Relaxed point defects in HfSi2 (Cmcm)

Each is one defect in a periodic cell, named by the atoms that it adds and removes. Nearby atoms may have rearranged, and its site needn't be the most stable one. Unless it was free, the lattice is the bulk crystal's, which may come from another functional.

One interstitial H atom (HHf24Si48), relaxed in r2SCAN with the lattice free:
73
Lattice="-10.9773 -0.0005 0 -5.4884 7.3111 -7.2837 5.4884 -7.3111 -7.2837" pbc="T T T"
Si -9.155 -0.824 -13.684
Si -5.492 -0.809 -13.677
Si -1.832 -0.79 -13.673
Hf -7.325 -1.573 -11.851
Hf -3.662 -1.567 -11.851
Hf -0.013 -1.582 -11.851
Si -9.194 0.675 -11.851
Si -5.482 0.727 -11.851
Si -1.832 0.759 -11.851
H -7.891 2.146 -11.851
Si -7.324 -3.679 -10.03
Si -3.661 -3.675 -10.03
Si -0.008 -3.682 -10.025
Si -9.155 -0.824 -10.018
Si -5.492 -0.809 -10.025
Si -1.832 -0.79 -10.029
Hf -10.976 1.539 -10.034
Hf -7.332 1.536 -10.035
Hf -3.661 1.536 -10.033
Si -12.811 3.638 -10.032
Si -5.493 3.635 -10.036
Si -9.167 3.655 -10.013
Si -5.494 -3.665 -8.213
Si -1.833 -3.666 -8.214
Si 1.827 -3.668 -8.21
Hf -7.319 -1.568 -8.207
Hf -3.662 -1.561 -8.209
Hf -0.009 -1.57 -8.201
Si -9.156 0.758 -8.213
Si -5.49 0.756 -8.214
Si -1.831 0.766 -8.213
Si -10.983 3.646 -8.206
Si -7.322 3.646 -8.205
Si -3.662 3.643 -8.208
Hf -12.808 5.743 -8.211
Hf -5.498 5.741 -8.217
Hf -9.15 5.75 -8.209
Hf -5.487 -5.772 -6.384
Hf -1.843 -5.775 -6.384
Hf 1.827 -5.775 -6.385
Si -7.323 -3.673 -6.386
Si -3.679 -3.656 -6.406
Si -0.005 -3.676 -6.383
Si -9.148 -0.783 -6.389
Si -5.492 -0.787 -6.388
Si -1.832 -0.774 -6.386
Hf -10.979 1.536 -6.39
Hf -7.323 1.533 -6.394
Hf -3.663 1.534 -6.391
Si -12.812 3.632 -6.388
Si -9.15 3.636 -6.388
Si -5.496 3.629 -6.393
Si -5.495 -3.662 -4.567
Si 1.83 -3.662 -4.567
Si -1.813 -3.551 -4.567
Hf -7.32 -1.561 -4.567
Hf -3.669 -1.556 -4.567
Hf 0.01 -1.543 -4.567
Si -9.149 0.768 -4.567
Si -5.495 0.766 -4.567
Si -1.833 0.776 -4.567
Si -10.979 3.644 -4.567
Si -7.322 3.639 -4.567
Si -3.663 3.639 -4.567
Si -9.148 -0.783 -2.745
Si -5.492 -0.787 -2.747
Si -1.832 -0.774 -2.749
Hf -10.979 1.536 -2.745
Hf -7.323 1.533 -2.74
Hf -3.663 1.534 -2.743
Si -9.156 0.758 -0.921
Si -5.49 0.756 -0.92
Si -1.831 0.766 -0.922

One interstitial B atom (BHf24Si48), relaxed in r2SCAN with the lattice free:
73
Lattice="10.9881 0 0 -5.494 -7.2993 7.3497 5.494 -7.2993 -7.3497" pbc="T T T"
Si 7.318 -8.075 -6.465
Si 10.978 -8.075 -6.465
Si 14.642 -8.076 -6.441
Hf 5.498 -8.85 -4.609
Hf 9.148 -8.851 -4.609
Hf 12.798 -8.85 -4.609
Si 3.654 -6.528 -4.609
Si 7.344 -6.494 -4.609
Si 10.952 -6.494 -4.609
B 9.148 -5.727 -4.609
Si 5.497 -10.965 -2.794
Si 9.148 -10.954 -2.781
Si 12.799 -10.965 -2.794
Si 3.654 -8.076 -2.777
Si 7.318 -8.075 -2.753
Si 10.978 -8.075 -2.753
Hf 5.487 -5.773 -2.753
Hf 12.81 -5.773 -2.753
Si 3.654 -3.675 -2.773
Si 7.297 -3.672 -2.71
Si 11 -3.672 -2.71
Hf 9.148 -5.774 -2.451
Si 3.654 -10.915 -1.006
Hf 1.824 -8.856 -0.95
Hf 5.485 -8.856 -0.95
Si 7.321 -10.965 -0.948
Si 10.975 -10.965 -0.948
Hf 9.148 -8.864 -0.922
Si 7.246 -6.597 -0.859
Si 11.051 -6.597 -0.859
Si 3.654 -6.545 -0.927
Si 1.827 -3.665 -0.92
Si 5.481 -3.665 -0.92
Si 9.148 -3.615 -0.862
Hf 3.654 -1.564 -0.946
Hf 7.318 -1.556 -0.918
Hf 10.979 -1.556 -0.918
Hf 3.654 -13.073 0.584
Si 1.803 -10.971 0.842
Si 5.506 -10.971 0.842
Hf -0.007 -13.072 0.885
Hf 7.316 -13.072 0.885
Si 9.148 -10.974 0.905
Si 0.009 -8.141 0.933
Si 3.654 -8.098 0.898
Si 7.3 -8.141 0.933
Hf 1.845 -5.775 0.931
Hf 5.463 -5.775 0.931
Hf 9.148 -5.778 0.919
Si 0.003 -3.666 0.926
Si 3.654 -3.654 0.913
Si 7.305 -3.666 0.926
Si -0.002 -10.989 2.741
Si 3.654 -11.014 2.741
Si 7.31 -10.989 2.741
Hf -1.84 -8.877 2.741
Hf 1.841 -8.921 2.741
Hf 5.468 -8.921 2.741
Si 0.007 -6.571 2.741
Si 3.654 -6.573 2.741
Si 7.301 -6.571 2.741
Si -1.84 -3.646 2.741
Si 1.831 -3.646 2.741
Si 5.478 -3.646 2.741
Si 0.009 -8.141 4.549
Si 7.3 -8.141 4.549
Si 3.654 -8.098 4.584
Hf -1.84 -5.778 4.563
Hf 1.845 -5.775 4.551
Hf 5.463 -5.775 4.551
Si -3.742 -6.597 6.341
Si 0.063 -6.597 6.341
Si 3.654 -6.545 6.409

One interstitial S atom (Hf24SSi48), relaxed in r2SCAN with the lattice free:
73
Lattice="11.0971 -0.0069 0 -5.5441 -7.282 7.3189 -5.5441 -7.282 -7.3189" pbc="T T T"
Si -3.734 -8.08 -6.409
Si -0.022 -8.04 -6.409
Si 3.662 -8.032 -6.409
Hf -5.584 -8.824 -4.578
Hf -1.87 -8.811 -4.587
Hf 1.82 -8.807 -4.586
Si -3.726 -6.529 -4.574
Si -0.013 -6.49 -4.593
Si 3.676 -6.503 -4.576
Si -5.623 -10.94 -2.768
Si -1.834 -10.93 -2.799
Si 1.813 -10.926 -2.809
Si -0.036 -8.061 -2.756
Si -3.739 -8.086 -2.742
Si 3.676 -8.072 -2.75
Hf -1.881 -5.751 -2.749
Hf 1.821 -5.791 -2.701
Hf 5.513 -5.742 -2.748
Si -0.079 -3.658 -2.732
Si 3.71 -3.648 -2.701
Si 7.357 -3.644 -2.691
Si -3.695 -10.964 -1.248
Si -7.571 -10.918 -1.02
Si 0.015 -10.923 -0.974
Si -3.742 -6.455 -0.955
Hf -5.606 -8.862 -0.928
Hf -1.867 -8.827 -0.922
Hf 1.814 -8.811 -0.933
Si -0.045 -6.515 -0.917
Si 3.679 -6.508 -0.92
Si -1.898 -3.629 -0.894
Si 1.814 -3.636 -0.904
Si 5.521 -3.625 -0.883
Hf -0.04 -1.542 -0.923
Hf 3.674 -1.529 -0.913
Hf 7.364 -1.525 -0.914
Hf 0.016 -13.07 0.909
Hf -7.483 -13.017 0.909
Hf -3.64 -12.95 0.909
Si -1.52 -10.949 0.909
Si 1.817 -10.927 0.909
S -5.989 -10.821 0.909
Si -3.721 -10.216 0.909
Si -0.025 -8.069 0.909
Si 3.641 -8.035 0.909
Si -3.755 -7.877 0.909
Hf -1.891 -5.732 0.909
Hf 1.818 -5.743 0.909
Hf 5.52 -5.734 0.909
Si -0.04 -3.65 0.909
Si 3.657 -3.642 0.909
Si 7.362 -3.632 0.909
Hf -5.606 -8.862 2.746
Hf -1.867 -8.827 2.741
Si -0.045 -6.515 2.736
Si 3.679 -6.508 2.739
Si -1.898 -3.629 2.713
Si 1.814 -3.636 2.723
Si 5.521 -3.625 2.702
Si -7.571 -10.918 2.839
Si 0.015 -10.923 2.793
Hf 1.814 -8.811 2.751
Si -3.742 -6.455 2.774
Si -3.695 -10.964 3.067
Hf 1.821 -5.791 4.52
Si -3.739 -8.086 4.561
Si -0.036 -8.061 4.575
Si 3.676 -8.072 4.569
Hf -1.881 -5.751 4.568
Hf 5.513 -5.742 4.567
Si -3.726 -6.529 6.393
Si -0.013 -6.49 6.412
Si 3.676 -6.503 6.395

One interstitial C atom (CHf24Si48), relaxed in r2SCAN with the lattice free:
73
Lattice="10.9619 0 0 -5.4809 -7.3064 7.3487 5.4809 -7.3064 -7.3487" pbc="T T T"
Si 7.315 -8.061 -6.436
Si 14.592 -8.061 -6.436
Si 10.953 -8.043 -6.436
Hf 5.472 -8.852 -4.624
Hf 9.149 -8.835 -4.615
Hf 12.758 -8.835 -4.615
Si 3.634 -6.494 -4.616
Si 7.311 -6.494 -4.616
Si 10.953 -6.523 -4.576
Si 5.472 -11.013 -2.826
Si 9.129 -10.962 -2.778
Si 12.778 -10.962 -2.778
Si 3.592 -8.042 -2.828
Si 7.353 -8.042 -2.828
Hf 5.472 -5.764 -2.759
Si 10.953 -8.082 -2.747
Hf 9.115 -5.778 -2.723
Hf 12.792 -5.778 -2.723
Si 3.648 -3.656 -2.745
Si 7.297 -3.656 -2.745
Si 10.953 -3.706 -2.696
Hf 5.472 -8.851 -1.225
Si 3.62 -10.984 -1.005
Si 7.325 -10.984 -1.005
Si 10.953 -10.958 -0.927
Hf 1.843 -8.859 -0.912
Hf 9.102 -8.859 -0.912
Si 3.674 -6.607 -0.883
Si 7.271 -6.607 -0.883
Si 10.953 -6.547 -0.918
Si 1.837 -3.652 -0.895
Si 9.108 -3.652 -0.895
Si 5.473 -3.65 -0.915
Hf 3.668 -1.528 -0.907
Hf 7.277 -1.528 -0.907
Hf 10.953 -1.546 -0.899
Hf -0.008 -13.066 0.913
Hf 3.658 -13.029 0.913
Hf 7.287 -13.029 0.913
Si 1.819 -10.957 0.913
Si 5.473 -11.027 0.913
Si 9.126 -10.957 0.913
C 5.473 -9.19 0.913
Si 3.828 -8.222 0.913
Si 7.117 -8.222 0.913
Si -0.008 -8.085 0.913
Hf 1.814 -5.753 0.913
Hf 9.131 -5.753 0.913
Hf 5.473 -5.725 0.913
Si -0.008 -3.683 0.913
Si 3.643 -3.653 0.913
Si 7.302 -3.653 0.913
Hf -1.86 -8.859 2.738
Hf 1.843 -8.859 2.738
Si 3.674 -6.607 2.71
Si 7.271 -6.607 2.71
Si -0.008 -6.547 2.744
Si -1.854 -3.652 2.722
Si 1.837 -3.652 2.722
Si 5.473 -3.65 2.741
Si -0.008 -10.958 2.753
Si 3.62 -10.984 2.831
Si 7.325 -10.984 2.831
Hf 5.473 -8.851 3.051
Hf -1.847 -5.778 4.55
Hf 1.83 -5.778 4.55
Si -0.008 -8.082 4.573
Hf 5.473 -5.764 4.585
Si 3.592 -8.042 4.655
Si 7.353 -8.042 4.655
Si -3.651 -6.494 6.442
Si -0.008 -6.523 6.403
Si 3.634 -6.494 6.442

One interstitial N atom (Hf24NSi48), relaxed in r2SCAN with the lattice free:
73
Lattice="11.0789 0 0 -5.5395 -7.3196 7.257 5.5395 -7.3196 -7.257" pbc="T T T"
Si 7.387 -8.196 -6.355
Si 11.118 -8.129 -6.355
Si 14.735 -8.129 -6.355
Si 7.387 -6.44 -4.727
Hf 5.529 -8.904 -4.55
Hf 9.246 -8.904 -4.55
Hf 12.927 -8.922 -4.524
Si 3.63 -6.605 -4.516
Si 11.145 -6.605 -4.516
Si 7.387 -8.068 -2.782
Hf 5.555 -5.792 -2.79
Hf 9.219 -5.792 -2.79
Si 5.548 -10.997 -2.735
Si 9.226 -10.997 -2.735
Si 12.927 -11.014 -2.718
Si 3.696 -8.146 -2.716
Si 11.078 -8.146 -2.716
Hf 12.927 -5.792 -2.702
Si 3.687 -3.678 -2.719
Si 7.387 -3.694 -2.735
Si 11.088 -3.678 -2.719
Si 7.387 -10.968 -0.932
Si 3.769 -10.946 -0.926
Si 11.005 -10.946 -0.926
Hf 1.848 -8.894 -0.912
Hf 5.57 -8.853 -0.928
Hf 9.204 -8.853 -0.928
Si 3.706 -6.558 -0.917
Si 7.387 -6.55 -0.946
Si 11.069 -6.558 -0.917
Si 1.848 -3.673 -0.899
Si 5.543 -3.687 -0.928
Si 9.231 -3.687 -0.928
Hf 3.706 -1.584 -0.904
Hf 7.387 -1.602 -0.93
Hf 11.068 -1.584 -0.904
Si 1.848 -13.76 -0.727
Hf -0.241 -13.097 0.902
Hf 3.936 -13.097 0.902
Hf 7.387 -13.078 0.902
N 1.848 -12.607 0.902
Si 1.848 -10.859 0.902
Si 5.584 -10.946 0.902
Si 9.191 -10.946 0.902
Si -0.009 -8.115 0.902
Si 3.704 -8.115 0.902
Si 7.387 -8.079 0.902
Hf 1.848 -5.8 0.902
Hf 5.549 -5.796 0.902
Hf 9.225 -5.796 0.902
Si -0.01 -3.704 0.902
Si 3.705 -3.704 0.902
Si 7.387 -3.695 0.902
Si 7.387 -10.968 2.736
Si -0.074 -10.946 2.729
Si 3.769 -10.946 2.729
Hf -1.875 -8.853 2.731
Hf 1.848 -8.894 2.715
Hf 5.57 -8.853 2.731
Si -0.01 -6.558 2.721
Si 3.706 -6.558 2.721
Si 7.387 -6.55 2.749
Si -1.848 -3.687 2.732
Si 1.848 -3.673 2.703
Si 5.543 -3.687 2.732
Si -0.001 -8.146 4.519
Si 3.696 -8.146 4.519
Hf 1.848 -5.792 4.505
Si 7.387 -8.068 4.586
Hf -1.86 -5.792 4.594
Hf 5.555 -5.792 4.594
Si 0.066 -6.605 6.319
Si 3.63 -6.605 6.319

One interstitial F atom (FHf24Si48), relaxed in r2SCAN with the lattice free:
73
Lattice="11.0464 -0.0029 0 -5.5212 -7.3446 7.2825 -5.5212 -7.3446 -7.2825" pbc="T T T"
Si -3.695 -8.138 -6.389
Si 0.006 -8.135 -6.388
Si 3.683 -8.121 -6.395
Hf -5.528 -8.892 -4.559
Hf -1.844 -8.892 -4.559
Hf 1.842 -8.888 -4.559
Si -3.694 -6.594 -4.559
Si -0.01 -6.599 -4.559
Si 3.681 -6.576 -4.559
Si -5.536 -11.01 -2.731
Si -1.841 -11.012 -2.746
Si 1.844 -11.01 -2.735
Si -3.695 -8.138 -2.728
Si 0.006 -8.135 -2.729
Si 3.683 -8.121 -2.723
Hf -1.862 -5.833 -2.697
Hf 1.85 -5.8 -2.737
Hf 5.514 -5.805 -2.736
Si 0.074 -3.704 -2.703
Si 3.688 -3.683 -2.738
Si 7.303 -3.714 -2.708
Si -7.359 -11.007 -0.909
Si -3.656 -11.01 -0.932
Si 0.013 -11.01 -0.911
Hf -5.531 -8.904 -0.897
Hf -1.845 -8.9 -0.924
Hf 1.843 -8.896 -0.897
Si -3.704 -6.563 -0.912
Si 0.002 -6.551 -0.922
Si 3.681 -6.513 -0.925
Si -1.838 -3.662 -0.926
Si 1.865 -3.665 -0.903
Si 5.534 -3.665 -0.924
Hf -0.01 -1.56 -0.939
Hf 3.677 -1.556 -0.912
Hf 7.365 -1.552 -0.938
Hf -7.383 -13.178 0.862
Hf -3.671 -13.145 0.902
Hf -0.007 -13.149 0.901
Si 1.782 -11.058 0.873
Si -5.447 -11.048 0.867
Si -1.833 -11.028 0.903
Si -3.66 -8.104 0.902
Si -0.034 -8.084 0.891
Si 3.68 -8.007 0.88
Hf -1.851 -5.767 0.903
Hf 1.828 -5.754 0.902
Hf 5.526 -5.756 0.905
Si -0.015 -3.665 0.896
Si 3.68 -3.667 0.911
Si 7.365 -3.665 0.9
Si -6.967 -11.472 2.724
Si -3.623 -11.027 2.724
Si 0.035 -11.02 2.724
F 3.593 -9.837 2.724
Hf -5.39 -8.89 2.724
Hf -1.825 -8.904 2.724
Hf 1.669 -8.825 2.724
Si -3.677 -6.564 2.724
Si 3.675 -6.55 2.724
Si -0.026 -6.544 2.724
Si -1.849 -3.654 2.724
Si 1.832 -3.647 2.724
Si 5.532 -3.646 2.724
Si -3.66 -8.104 4.545
Hf -1.851 -5.767 4.544
Hf 1.828 -5.754 4.546
Hf 5.526 -5.756 4.542
Si -0.034 -8.084 4.556
Si 3.68 -8.007 4.567
Si -3.704 -6.563 6.359
Si 0.002 -6.551 6.369
Si 3.681 -6.513 6.372

One interstitial P atom (Hf24PSi48), relaxed in r2SCAN with the lattice free:
73
Lattice="-11.0579 -0.008 0 -5.5238 7.2846 -7.3253 5.5238 -7.2846 -7.3253" pbc="T T T"
Si -9.261 -0.801 -13.733
Si -5.556 -0.763 -13.733
Si -1.897 -0.75 -13.733
Hf -7.405 -1.539 -11.906
Hf -3.725 -1.531 -11.898
Hf -0.047 -1.54 -11.901
Si -9.255 0.752 -11.896
Si -5.556 0.767 -11.903
Si -1.896 0.783 -11.906
Si -7.373 -3.652 -10.124
Si -0.077 -3.656 -10.102
Si -3.73 -3.645 -10.114
Si -9.258 -0.798 -10.063
Si -5.574 -0.794 -10.066
Si -1.868 -0.786 -10.068
Hf -11.102 1.535 -10.074
Hf -7.403 1.535 -10.076
Hf -3.724 1.493 -10.02
Si -12.896 3.633 -10.016
Si -9.254 3.639 -10.026
Si -5.601 3.629 -10.037
Si 1.834 -3.682 -8.562
Si -5.524 -3.648 -8.284
Si -1.95 -3.65 -8.28
Si -9.257 0.838 -8.279
Hf -7.406 -1.556 -8.233
Hf -0.039 -1.588 -8.219
Hf -3.72 -1.54 -8.247
Si -5.577 0.755 -8.233
Si -1.865 0.763 -8.235
Si -3.721 3.646 -8.218
Si -11.079 3.65 -8.212
Si -7.416 3.651 -8.22
Hf -12.929 5.745 -8.234
Hf -5.57 5.745 -8.239
Hf -9.249 5.754 -8.241
Hf -5.549 -5.792 -6.407
Hf -1.93 -5.777 -6.407
Hf 1.801 -5.62 -6.407
Si -7.089 -3.669 -6.407
Si -3.739 -3.654 -6.407
P -0.415 -3.662 -6.407
Si 1.763 -2.891 -6.407
Si -5.556 -0.796 -6.407
Si -1.893 -0.773 -6.407
Si -9.259 -0.566 -6.407
Hf -11.091 1.546 -6.407
Hf -3.718 1.533 -6.407
Hf -7.408 1.551 -6.407
Si -12.942 3.635 -6.407
Si -5.569 3.635 -6.407
Si -9.252 3.652 -6.407
Hf -7.406 -1.556 -4.582
Hf -0.039 -1.588 -4.595
Hf -3.72 -1.54 -4.568
Si -5.577 0.755 -4.582
Si -1.865 0.763 -4.579
Si -3.721 3.646 -4.596
Si -11.079 3.65 -4.603
Si -7.416 3.651 -4.594
Si -5.524 -3.648 -4.53
Si -1.95 -3.65 -4.535
Si -9.257 0.838 -4.536
Si 1.834 -3.682 -4.253
Si -9.258 -0.798 -2.752
Hf -3.724 1.493 -2.795
Si -5.574 -0.794 -2.748
Si -1.868 -0.786 -2.747
Hf -11.102 1.535 -2.741
Hf -7.403 1.535 -2.739
Si -9.255 0.752 -0.918
Si -5.556 0.767 -0.912
Si -1.896 0.783 -0.909

One interstitial Cl atom (ClHf24Si48), relaxed in r2SCAN with the lattice free:
73
Lattice="11.0995 -0.0394 0 -5.5235 -7.3334 7.3014 -5.5235 -7.3334 -7.3015" pbc="T T T"
Si 0.097 -8.206 -6.393
Si -3.649 -8.145 -6.393
Si 3.741 -8.148 -6.393
Hf 1.909 -8.964 -4.555
Hf -5.505 -8.914 -4.58
Hf -1.793 -8.934 -4.574
Si -3.659 -6.642 -4.575
Si 3.721 -6.617 -4.563
Si 0.089 -6.637 -4.55
Si -5.492 -11.011 -2.772
Si -1.84 -11.026 -2.776
Hf -1.817 -5.806 -2.766
Si 7.463 -3.725 -2.771
Si 1.939 -11.058 -2.714
Si -3.655 -8.162 -2.749
Si 0.043 -8.152 -2.73
Si 3.747 -8.178 -2.739
Hf 5.588 -5.857 -2.733
Hf 1.905 -5.805 -2.731
Si 0.031 -3.678 -2.712
Si 3.684 -3.693 -2.708
Si 0.002 -11.036 -1.201
Si -7.202 -10.995 -1.032
Si -3.68 -11.009 -0.956
Si 0.028 -6.463 -0.969
Hf -5.493 -8.879 -0.92
Hf -1.822 -8.888 -0.91
Hf 1.841 -8.88 -0.94
Si -3.658 -6.574 -0.936
Si 3.733 -6.628 -0.905
Si -1.814 -3.675 -0.902
Si 1.878 -3.679 -0.885
Si 5.582 -3.718 -0.909
Hf 0.019 -1.58 -0.905
Hf 3.731 -1.601 -0.911
Hf 7.433 -1.631 -0.93
Hf -7.133 -13.247 0.908
Hf -3.663 -13.167 0.908
Hf -0.07 -13.07 0.908
Cl 2.081 -11.783 0.908
Si -5.554 -11.019 0.908
Si -2.091 -11.04 0.908
Si 0.107 -10.122 0.908
Si 3.704 -8.232 0.908
Si -3.67 -8.108 0.908
Si 0.021 -7.833 0.908
Hf -1.828 -5.774 0.908
Hf 1.888 -5.8 0.908
Hf 5.586 -5.836 0.908
Si 0.016 -3.686 0.908
Si 3.748 -3.718 0.908
Si 7.426 -3.728 0.908
Hf -5.493 -8.879 2.737
Hf -1.822 -8.888 2.727
Si 3.733 -6.628 2.722
Si -1.814 -3.675 2.719
Si 1.878 -3.679 2.701
Si 5.582 -3.718 2.726
Si -7.202 -10.995 2.849
Si -3.68 -11.009 2.773
Hf 1.841 -8.88 2.757
Si -3.658 -6.574 2.753
Si 0.028 -6.463 2.786
Si 0.002 -11.036 3.017
Si 0.043 -8.152 4.546
Hf 5.588 -5.857 4.549
Hf 1.905 -5.805 4.548
Si -3.655 -8.162 4.566
Si 3.747 -8.178 4.556
Hf -1.817 -5.806 4.582
Si -3.659 -6.642 6.391
Si 0.089 -6.637 6.367
Si 3.721 -6.617 6.379
